Relaxed structures: P-3m1 NiTe2(0001) on P63/mcm Hf5Si3(0001)

4 cells of NiTe2(0001) on 1 of Hf5Si3(0001), with [2-1-10] along [11-20]; the film is strained by +1.9% and +1.9% in the plane and −2.6% along its normal. The learned potential PET-MAD placed the film on the substrate, for up to three pairs of terminations. DFT then relaxed up to 6 Å on each side of the interface, with the rest of the substrate held and the rest of the film rigid, and the same atoms of each slab alone.

The interface (25 Hf, 12 Ni, 15 Si and 24 Te atoms), relaxed in r2SCAN+rVV10:
76
Lattice="7.8458 0 0 -3.9229 6.7946 0 0 0 40.32" pbc="T T F"
Si 3.053 0.001 6.647
Si -1.523 2.64 6.644
Si 2.4 4.156 6.646
Hf 5.935 0.001 6.717
Hf 0.961 1.66 6.714
Hf -2.965 5.14 6.715
Hf 3.923 2.266 7.767
Hf -0.003 4.529 7.766
Hf 1.981 0.001 9.335
Si 4.772 0 9.281
Hf 6.853 1.718 9.337
Si 1.536 2.66 9.281
Si -2.386 4.133 9.283
Hf 2.929 5.074 9.336
Hf 3.923 2.264 10.64
Hf -0.001 4.529 10.639
Si 3.064 0 12.026
Hf 5.865 0 12.026
Hf 0.991 1.716 12.026
Si -1.532 2.654 12.026
Si 2.391 4.141 12.026
Hf -2.932 5.079 12.026
Hf 3.923 2.265 13.39
Hf 0 4.53 13.39
Hf -0.972 1.713 14.708
Hf 2.954 5.085 14.719
Hf -1.95 6.793 14.749
Si 0.845 6.794 14.729
Si 1.548 2.671 14.761
Si -2.368 4.123 14.774
Hf 3.935 2.263 16.195
Hf 0.021 4.53 16.213
Hf 2.016 6.781 17.282
Si 3.076 0.004 17.421
Hf 0.991 1.702 17.392
Si -1.518 2.654 17.409
Si 2.413 4.133 17.431
Hf -2.924 5.073 17.43
Hf 4.151 1.863 19.123
Hf 0.019 4.901 19.183
Te 1.436 2.642 20.101
Te 2.461 6.668 20.129
Te 5.198 4.196 20.312
Te 3.167 0.135 21.184
Ni 5.131 1.246 22.06
Ni -0.771 4.681 22.107
Ni 3.344 4.966 22.065
Ni 1.324 1.333 22.291
Te -0.76 2.409 23.165
Te 3.366 2.715 23.273
Te 1.273 5.644 23.309
Te -2.785 5.986 23.553
Te 3.239 0.219 25.983
Te 7.162 0.219 25.983
Te 1.277 3.617 25.983
Te 5.2 3.617 25.983
Ni 1.277 1.352 27.251
Ni 5.2 1.352 27.251
Ni -0.684 4.749 27.251
Ni 3.239 4.749 27.251
Te -0.684 2.484 28.518
Te 3.239 2.484 28.518
Te -2.646 5.882 28.518
Te 1.277 5.882 28.518
Te 3.239 0.214 31.194
Te 7.162 0.214 31.194
Te 1.278 3.611 31.194
Te 5.201 3.611 31.194
Ni 1.279 1.344 32.437
Ni 5.202 1.344 32.437
Ni -0.682 4.741 32.437
Ni 3.241 4.741 32.437
Te -0.683 2.478 33.723
Te 3.24 2.478 33.723
Te -2.645 5.875 33.723
Te 1.278 5.875 33.723

The strained slab of P-3m1 NiTe2(0001) alone (12 Ni and 24 Te atoms), relaxed in r2SCAN+rVV10:
36
Lattice="7.8458 0 0 -3.9229 6.7946 0 0 0 26.88" pbc="T T F"
Te 3.239 0.223 6.98
Te 7.162 0.223 6.98
Te 1.278 3.621 6.98
Te 5.201 3.621 6.98
Ni 1.276 1.357 8.265
Ni 5.199 1.357 8.265
Ni -0.685 4.754 8.265
Ni 3.238 4.754 8.265
Te -0.688 2.491 9.527
Te 3.235 2.491 9.527
Te -2.65 5.888 9.527
Te 1.273 5.888 9.527
Te 3.251 0.227 12.174
Te 7.174 0.227 12.174
Te 1.289 3.624 12.174
Te 5.212 3.624 12.174
Ni 1.289 1.359 13.442
Ni 5.212 1.359 13.442
Ni -0.672 4.757 13.442
Ni 3.251 4.757 13.442
Te -0.672 2.492 14.709
Te 3.251 2.492 14.709
Te -2.634 5.889 14.709
Te 1.289 5.889 14.709
Te 3.252 0.221 17.384
Te 7.175 0.221 17.384
Te 1.29 3.619 17.384
Te 5.213 3.619 17.384
Ni 1.292 1.351 18.628
Ni 5.215 1.351 18.628
Ni -0.67 4.749 18.628
Ni 3.253 4.749 18.628
Te -0.671 2.486 19.914
Te 3.252 2.486 19.914
Te -2.633 5.883 19.914
Te 1.29 5.883 19.914

The interface (25 Hf, 12 Ni, 15 Si and 24 Te atoms), relaxed in r2SCAN+rVV10:
76
Lattice="7.8458 0 0 -3.9229 6.7946 0 0 0 40.96" pbc="T T F"
Hf 3.921 2.276 6.59
Si 3.115 0.045 7.886
Si 6.253 2.673 7.89
Si 2.405 4.081 7.896
Hf 5.927 0.002 8.085
Hf 0.963 1.666 8.083
Hf -2.965 5.138 8.085
Hf -0.004 4.531 9.095
Hf 3.924 2.264 9.302
Si 1.515 2.664 10.647
Si -2.373 4.148 10.647
Si 0.856 6.774 10.648
Hf 1.989 0.004 10.653
Hf 6.845 1.721 10.652
Hf 2.929 5.066 10.651
Hf 3.922 2.263 12.013
Hf -0.002 4.529 11.993
Si 3.064 0 13.378
Hf 5.865 0 13.378
Hf 0.991 1.716 13.378
Si -1.532 2.654 13.378
Si 2.391 4.141 13.378
Hf -2.932 5.079 13.378
Hf 3.923 2.265 14.747
Hf 0 4.53 14.775
Hf 1.958 0.007 16.072
Hf 6.861 1.691 16.073
Si 1.538 2.679 16.139
Si -2.373 4.123 16.139
Hf 2.949 5.095 16.072
Si 0.833 6.787 16.137
Hf 3.923 2.264 17.554
Hf 0 4.529 17.655
Si 3.042 0.057 18.724
Si 6.274 2.608 18.725
Si 2.451 4.13 18.725
Hf 0.968 1.722 18.784
Hf -2.917 5.093 18.786
Hf 1.945 6.775 18.781
Hf 3.922 2.263 20.636
Te 3.921 6.793 21.147
Te 1.392 3.094 21.272
Te -1.938 4.036 21.27
Te 0.541 6.449 21.265
Ni 5.941 0.991 22.777
Ni 1.812 1.147 22.782
Ni 4.011 4.644 22.779
Ni 0.004 4.527 22.891
Te 3.923 2.259 23.659
Te -0.162 2.234 24.106
Te 2.065 5.536 24.107
Te -1.901 5.809 24.107
Te 3.907 0.006 26.7
Te 7.83 0.006 26.7
Te 1.945 3.403 26.7
Te 5.868 3.403 26.7
Ni 1.945 1.138 27.968
Ni 5.868 1.138 27.968
Ni -0.016 4.535 27.968
Ni 3.907 4.535 27.968
Te -0.016 2.271 29.235
Te 3.907 2.271 29.235
Te -1.978 5.668 29.235
Te 1.945 5.668 29.235
Te 3.908 0 31.911
Te 7.83 0 31.911
Te 1.946 3.398 31.911
Te 5.869 3.398 31.911
Ni 1.948 1.13 33.154
Ni 5.87 1.13 33.154
Ni -0.014 4.527 33.154
Ni 3.909 4.527 33.154
Te -0.015 2.264 34.44
Te 3.908 2.264 34.44
Te -1.977 5.662 34.44
Te 1.946 5.662 34.44

The interface (25 Hf, 12 Ni, 15 Si and 24 Te atoms), relaxed in r2SCAN+rVV10:
76
Lattice="7.8458 0 0 -3.9229 6.7946 0 0 0 40.96" pbc="T T F"
Hf 3.925 2.274 6.651
Hf -0.007 4.535 6.651
Si 3.112 0.004 7.966
Si -1.552 2.695 7.971
Si 2.367 4.103 7.97
Hf 5.887 0.003 8.186
Hf 0.982 1.697 8.185
Hf -2.944 5.105 8.184
Hf 3.925 2.264 9.373
Hf -0.001 4.53 9.373
Hf 1.988 0 10.785
Si 4.784 -0.001 10.792
Hf 6.851 1.722 10.784
Si 1.532 2.652 10.788
Si -2.39 4.141 10.791
Hf 2.928 5.07 10.784
Hf 3.923 2.265 12.146
Hf 0 4.53 12.146
Si 3.064 0 13.51
Hf 5.865 0 13.51
Hf 0.991 1.716 13.51
Si -1.532 2.654 13.51
Si 2.391 4.141 13.51
Hf -2.932 5.079 13.51
Hf 3.927 2.27 14.907
Hf 0.003 4.532 14.9
Hf 1.955 0.005 16.197
Hf -0.97 1.694 16.191
Hf 2.954 5.108 16.186
Si 4.763 0.007 16.283
Si 1.553 2.678 16.292
Si -2.374 4.123 16.292
Hf 0.007 4.54 17.739
Hf 3.938 2.267 17.768
Si -1.487 2.638 18.82
Si 2.41 4.188 18.806
Si -0.881 6.786 18.827
Hf 5.835 0.016 18.959
Hf 1.043 1.774 18.991
Hf -2.903 5.041 18.99
Te 0.019 0.056 21.152
Te 4.126 0.036 21.475
Te 1.913 3.352 21.468
Te -1.919 3.609 21.475
Ni 2.099 1.164 22.781
Ni 5.967 1.265 22.773
Ni 0.072 4.606 22.801
Ni 3.943 4.58 22.769
Te 0.141 2.309 24.023
Te -1.93 5.705 24.029
Te 2.031 5.784 24.029
Te 4.014 2.35 24.07
Te 0.053 0.095 26.668
Te 3.976 0.095 26.668
Te -1.908 3.492 26.668
Te 2.015 3.492 26.668
Ni 2.015 1.228 27.935
Ni 5.938 1.228 27.935
Ni 0.053 4.625 27.935
Ni 3.976 4.625 27.935
Te 0.053 2.36 29.203
Te 3.976 2.36 29.203
Te -1.908 5.757 29.203
Te 2.015 5.757 29.203
Te 0.054 0.09 31.878
Te 3.977 0.09 31.878
Te -1.907 3.487 31.878
Te 2.016 3.487 31.878
Ni 2.017 1.219 33.122
Ni 5.94 1.219 33.122
Ni 0.056 4.617 33.122
Ni 3.979 4.617 33.122
Te 0.054 2.354 34.408
Te 3.977 2.354 34.408
Te -1.907 5.751 34.408
Te 2.016 5.751 34.408
